Relaxed structures from a DFT study of one impact of a neutral 25 eV Ar atom on bare monoclinic HfO2(-111); incident along the normal, aimed at a point 0.1 Å from the highest Hf atom, on a line that passes 1.69 Å from O at the top and 0.10 Å from Hf 0.9 Å below the top

They can include metastable forms, forms that only their symmetry keeps from distorting, and reference structures, such as a clean host or a free molecule. Many lattices were held, and may come from another functional. Learned potentials proposed many of the starting structures, and made any amorphous part.

A slab after an impact (48 Hf and 96 O atoms), relaxed in PBEsol with the first 27 atoms held:
144
Lattice="11.8704 0 0 -4.9449 11.0328 0 0 0 26" pbc="T T F"
O 7.925 3.174 2
O 2.319 6.852 2
O -3.286 10.529 2
O 10.59 0.416 2.448
O 4.985 4.093 2.448
O -0.62 7.771 2.448
O 4.385 0.5 2.553
O -1.22 4.177 2.553
O 5.045 7.855 2.553
O 8.164 0.628 2.949
Hf 9.442 2.306 2.904
O 2.559 4.306 2.949
Hf 3.837 5.984 2.904
O -3.046 7.983 2.949
Hf -1.768 9.662 2.904
O 1.771 1.988 3.136
O 8.036 5.665 3.136
O 2.431 9.343 3.136
Hf 3.791 2.556 3.16
Hf -1.815 6.234 3.16
Hf 4.451 9.911 3.16
Hf 6.25 0.095 3.445
Hf 0.579 0.316 3.425
Hf 0.645 3.773 3.445
Hf 6.844 3.994 3.425
Hf 6.911 7.45 3.445
Hf 1.239 7.671 3.425
O 5.833 2.097 3.942
O 0.228 5.775 3.942
O 6.493 9.453 3.942
O -0.576 2.206 4.155
O 5.69 5.883 4.155
O 0.085 9.561 4.155
O 8.522 3.057 4.495
O 2.917 6.734 4.495
O -2.688 10.413 4.495
O 3.727 2.897 5.125
O -1.879 6.575 5.125
O 4.387 10.252 5.125
O 6.642 0.163 5.503
O 1.037 3.841 5.503
O 7.302 7.518 5.503
O 0.237 0.269 5.726
O 6.503 3.946 5.727
O 0.898 7.624 5.727
Hf 5.482 2.02 6.051
Hf -0.123 5.698 6.051
Hf 6.142 9.375 6.051
O 4.216 0.412 6.234
O -1.389 4.091 6.235
O 4.877 7.768 6.234
Hf -0.27 2.249 6.277
Hf 5.995 5.926 6.278
Hf 0.391 9.605 6.277
Hf 8.53 3.49 6.484
Hf 2.925 7.166 6.484
Hf -2.681 10.844 6.484
O 9.661 1.67 6.569
O 4.056 5.346 6.57
O -1.549 9.025 6.571
Hf 8.395 0.097 6.762
Hf 2.789 3.774 6.763
Hf -2.816 7.453 6.761
O 1.79 1.82 7.056
O 8.057 5.498 7.054
O 2.452 9.175 7.055
O 7.234 1.924 7.275
O 1.629 5.601 7.274
O -3.976 9.279 7.274
O 4.473 2.846 7.623
O -1.134 6.526 7.622
O 5.132 10.201 7.623
O -0.235 2.664 8.317
O 6.029 6.34 8.318
O 0.424 10.017 8.317
O 8.873 3.585 8.674
O 3.268 7.263 8.674
O -2.34 10.939 8.674
O 8.051 0.012 8.891
O 2.444 3.69 8.891
O -3.16 7.368 8.889
Hf 1.448 1.733 9.178
Hf 7.713 5.411 9.177
Hf 2.109 9.088 9.177
O 6.444 3.837 9.349
O 0.18 0.157 9.351
O 0.839 7.515 9.351
Hf 7.576 2.02 9.465
Hf 1.97 5.698 9.465
Hf -3.636 9.374 9.466
O 5.629 1.419 9.735
Hf 4.507 3.264 9.66
O 0.022 5.097 9.735
Hf -1.097 6.941 9.659
O 6.287 8.774 9.737
Hf 5.168 10.619 9.66
Hf -1.245 3.489 9.885
Hf 5.02 7.165 9.886
Hf -0.585 10.843 9.884
O 9.604 1.564 10.204
O 4 5.242 10.204
O -1.605 8.919 10.199
O 3.203 1.671 10.425
O 9.466 5.347 10.428
O 3.863 9.027 10.428
O 0.509 2.603 10.809
O 6.774 6.276 10.811
O 1.168 9.954 10.81
O 7.591 2.471 11.45
O 1.983 6.143 11.452
O -3.62 9.818 11.45
O 4.814 3.313 11.783
O -0.791 6.99 11.783
O 5.474 10.67 11.784
O 10.28 3.411 11.991
O 4.671 7.089 11.991
O -0.929 10.767 11.99
Hf 9.269 1.519 12.518
Hf 3.598 1.741 12.481
Hf 3.66 5.196 12.521
Hf -2.009 5.418 12.483
Hf -1.941 8.873 12.515
Hf 4.259 9.096 12.483
Hf 0.445 2.95 12.772
O 2.467 3.523 12.804
Hf 6.711 6.628 12.773
O -3.141 7.203 12.8
Hf 1.109 10.304 12.772
O 3.127 10.88 12.798
O 1.682 1.201 12.993
O 7.95 4.883 13.007
O 2.347 8.56 13.01
Hf -4.546 10.563 13.049
Hf 6.661 3.207 13.052
Hf 1.055 6.885 13.053
O 5.456 1.337 13.389
O -0.149 5.018 13.39
O 6.117 8.69 13.389
O 11.123 1.418 13.506
O 5.517 5.093 13.503
O -0.086 8.769 13.504
O 8.177 2.325 13.949
O -3.026 9.685 13.949
O 2.573 6.006 13.953

A slab (48 Hf and 96 O atoms), relaxed in RPBE with the first 27 atoms held:
144
Lattice="11.8704 0 0 -4.9449 11.0328 0 0 0 26" pbc="T T F"
O 7.925 3.174 2
O 2.319 6.852 2
O -3.286 10.529 2
O 10.59 0.416 2.448
O 4.985 4.093 2.448
O -0.62 7.771 2.448
O 4.385 0.5 2.553
O -1.22 4.177 2.553
O 5.045 7.855 2.553
O 8.164 0.628 2.949
Hf 9.442 2.306 2.904
O 2.559 4.306 2.949
Hf 3.837 5.984 2.904
O -3.046 7.983 2.949
Hf -1.768 9.662 2.904
O 1.771 1.988 3.136
O 8.036 5.665 3.136
O 2.431 9.343 3.136
Hf 3.791 2.556 3.16
Hf -1.815 6.234 3.16
Hf 4.451 9.911 3.16
Hf 6.25 0.095 3.445
Hf 0.579 0.316 3.425
Hf 0.645 3.773 3.445
Hf 6.844 3.994 3.425
Hf 6.911 7.45 3.445
Hf 1.239 7.671 3.425
O 5.837 2.105 3.973
O 0.231 5.782 3.973
O 6.497 9.46 3.973
O -0.575 2.206 4.209
O 5.69 5.884 4.209
O 0.085 9.561 4.209
O 8.539 3.061 4.532
O 2.934 6.739 4.532
O -2.671 10.417 4.532
O 3.734 2.929 5.166
O -1.871 6.606 5.166
O 4.394 10.284 5.166
O 6.677 0.184 5.543
O 1.072 3.862 5.543
O 7.337 7.539 5.543
O 0.258 0.288 5.811
O 6.523 3.965 5.811
O 0.918 7.643 5.811
Hf 5.506 2.051 6.127
Hf -0.099 5.729 6.127
Hf 6.166 9.406 6.127
O 4.236 0.437 6.298
O -1.369 4.114 6.298
O 4.897 7.792 6.298
Hf -0.237 2.281 6.368
Hf 6.029 5.958 6.369
Hf 0.424 9.636 6.368
Hf 8.551 3.503 6.563
Hf 2.946 7.181 6.563
Hf -2.659 10.858 6.563
O 9.697 1.692 6.692
O 4.092 5.37 6.692
O -1.513 9.047 6.692
Hf 8.422 0.111 6.856
Hf 2.817 3.788 6.856
Hf -2.788 7.466 6.856
O 1.813 1.844 7.159
O 8.079 5.522 7.159
O 2.474 9.199 7.159
O 7.252 1.936 7.389
O 1.647 5.613 7.389
O -3.958 9.291 7.389
O 4.507 2.855 7.745
O -1.098 6.533 7.745
O 5.167 10.21 7.745
O -0.201 2.715 8.457
O 6.064 6.392 8.457
O 0.459 10.07 8.457
O 8.912 3.624 8.805
O 3.307 7.301 8.805
O -2.298 10.979 8.805
O 8.089 0.049 9.037
O 2.484 3.726 9.037
O -3.121 7.404 9.037
Hf 1.485 1.78 9.337
Hf 7.751 5.458 9.337
Hf 2.146 9.135 9.337
O 0.212 0.198 9.533
O 6.478 3.876 9.533
O 0.872 7.553 9.533
Hf 7.616 2.061 9.656
Hf 2.01 5.739 9.656
Hf -3.595 9.416 9.656
Hf 4.538 3.291 9.829
Hf -1.067 6.969 9.829
Hf 5.198 10.647 9.829
O 5.669 1.452 9.93
O 0.064 5.129 9.93
O 6.33 8.807 9.93
Hf -1.207 3.509 10.062
Hf 5.058 7.187 10.062
Hf -0.547 10.865 10.062
O 9.638 1.6 10.394
O 4.033 5.278 10.394
O -1.572 8.956 10.394
O 3.227 1.701 10.631
O -2.378 5.379 10.631
O 3.887 9.056 10.631
O 0.557 2.621 11.025
O 6.822 6.299 11.025
O 1.217 9.976 11.025
O 7.617 2.493 11.696
O 2.012 6.171 11.696
O -3.593 9.848 11.696
O 4.855 3.359 12.001
O -0.75 7.036 12.001
O 5.515 10.714 12.001
O 10.323 3.446 12.213
O 4.718 7.124 12.213
O -0.887 10.802 12.213
Hf 3.632 1.781 12.724
Hf -1.974 5.459 12.725
Hf 4.292 9.136 12.724
Hf 9.3 1.564 12.793
Hf 3.695 5.241 12.793
Hf -1.91 8.919 12.793
Hf 0.477 2.984 13.024
Hf 6.742 6.662 13.024
Hf 1.137 10.34 13.024
O 2.493 3.572 13.067
O -3.112 7.249 13.068
O 3.153 10.927 13.067
O 1.721 1.241 13.278
Hf 6.69 3.238 13.33
O 7.986 4.918 13.278
Hf 1.085 6.916 13.33
O 2.381 8.596 13.278
Hf -4.52 10.593 13.33
O 5.462 1.381 13.699
O -0.143 5.059 13.699
O 6.122 8.737 13.699
O 11.149 1.457 13.824
O 5.544 5.134 13.824
O -0.061 8.812 13.824
O 8.219 2.367 14.251
O 2.614 6.045 14.251
O -2.991 9.723 14.251

A slab after an impact (48 Hf and 96 O atoms), relaxed in RPBE with the first 27 atoms held:
144
Lattice="11.8704 0 0 -4.9449 11.0328 0 0 0 26" pbc="T T F"
O 7.925 3.174 2
O 2.319 6.852 2
O -3.286 10.529 2
O 10.59 0.416 2.448
O 4.985 4.093 2.448
O -0.62 7.771 2.448
O 4.385 0.5 2.553
O -1.22 4.177 2.553
O 5.045 7.855 2.553
O 8.164 0.628 2.949
Hf 9.442 2.306 2.904
O 2.559 4.306 2.949
Hf 3.837 5.984 2.904
O -3.046 7.983 2.949
Hf -1.768 9.662 2.904
O 1.771 1.988 3.136
O 8.036 5.665 3.136
O 2.431 9.343 3.136
Hf 3.791 2.556 3.16
Hf -1.815 6.234 3.16
Hf 4.451 9.911 3.16
Hf 6.25 0.095 3.445
Hf 0.579 0.316 3.425
Hf 0.645 3.773 3.445
Hf 6.844 3.994 3.425
Hf 6.911 7.45 3.445
Hf 1.239 7.671 3.425
O 5.83 2.099 3.98
O 0.226 5.776 3.98
O 6.49 9.453 3.979
O -0.581 2.203 4.204
O 5.685 5.879 4.206
O 0.08 9.557 4.204
O 8.53 3.067 4.529
O 2.926 6.743 4.529
O -2.679 10.42 4.529
O 3.709 2.894 5.169
O -1.897 6.571 5.169
O 4.368 10.248 5.169
O 6.649 0.159 5.548
O 1.044 3.835 5.548
O 7.309 7.514 5.548
O 0.232 0.263 5.803
O 6.495 3.939 5.81
O 0.892 7.617 5.807
Hf 5.472 2.022 6.129
Hf -0.133 5.7 6.129
Hf 6.133 9.378 6.129
O 4.208 0.407 6.323
O -1.397 4.085 6.324
O 4.868 7.763 6.325
Hf -0.272 2.248 6.37
Hf 5.994 5.926 6.37
Hf 0.388 9.604 6.369
Hf 8.517 3.468 6.567
Hf 2.912 7.146 6.567
Hf -2.693 10.824 6.566
O 9.654 1.658 6.662
O 4.05 5.335 6.665
O -1.555 9.012 6.664
Hf 8.388 0.075 6.86
Hf 2.783 3.753 6.86
Hf -2.823 7.43 6.859
O 1.773 1.806 7.171
O 8.04 5.484 7.171
O 2.435 9.162 7.17
O 7.215 1.9 7.393
O 1.61 5.578 7.391
O -3.996 9.257 7.392
O 4.475 2.841 7.745
O -1.128 6.521 7.743
O 5.138 10.199 7.744
O -0.274 2.616 8.473
O 5.994 6.298 8.471
O 0.389 9.976 8.472
O 8.853 3.559 8.82
O 3.247 7.238 8.821
O -2.358 10.917 8.82
O 2.429 3.665 9.037
O -3.176 7.341 9.037
O 3.09 11.019 9.037
Hf 1.425 1.717 9.347
Hf 7.69 5.393 9.348
Hf 2.085 9.071 9.348
O 0.164 0.132 9.588
O 6.428 3.808 9.587
O 0.823 7.487 9.586
Hf 7.554 1.992 9.666
Hf 1.948 5.67 9.665
Hf -3.656 9.349 9.665
Hf 4.476 3.222 9.838
Hf -1.13 6.9 9.835
Hf 5.137 10.576 9.836
O 5.596 1.383 9.887
O -0.009 5.06 9.882
O 6.257 8.737 9.886
Hf -1.268 3.439 10.08
Hf 4.998 7.117 10.079
Hf -0.608 10.796 10.08
O 9.573 1.527 10.414
O 3.968 5.208 10.41
O -1.638 8.884 10.407
O 3.165 1.632 10.647
O 9.431 5.312 10.647
O 3.827 8.988 10.646
O 0.51 2.593 11.038
O 6.774 6.266 11.036
O 1.171 9.944 11.038
O 7.51 2.329 11.725
O 1.906 6.007 11.724
O -3.698 9.685 11.723
O 4.769 3.271 12.018
O -0.833 6.945 12.018
O 5.431 10.623 12.02
O 10.252 3.359 12.229
O 4.647 7.039 12.229
O -0.957 10.716 12.23
Hf 9.216 1.468 12.822
Hf 3.558 1.693 12.754
Hf 3.612 5.149 12.822
Hf -2.046 5.371 12.752
Hf -1.994 8.825 12.82
Hf 4.219 9.049 12.754
Hf 0.409 2.891 13.049
Hf 6.673 6.568 13.046
Hf 1.069 10.245 13.047
O 1.628 1.133 13.227
O 2.44 3.467 13.203
O 7.892 4.812 13.222
O -3.165 7.141 13.196
O 2.286 8.489 13.222
O 3.098 10.817 13.205
Hf 6.602 3.138 13.349
Hf 0.998 6.817 13.348
Hf -4.606 10.493 13.351
O 5.373 1.298 13.756
O 11.074 1.37 13.841
O -0.23 4.975 13.753
O 5.469 5.048 13.842
O -0.135 8.726 13.842
O 6.036 8.651 13.755
O 8.151 2.306 14.272
O 2.547 5.987 14.271
O -3.058 9.662 14.272
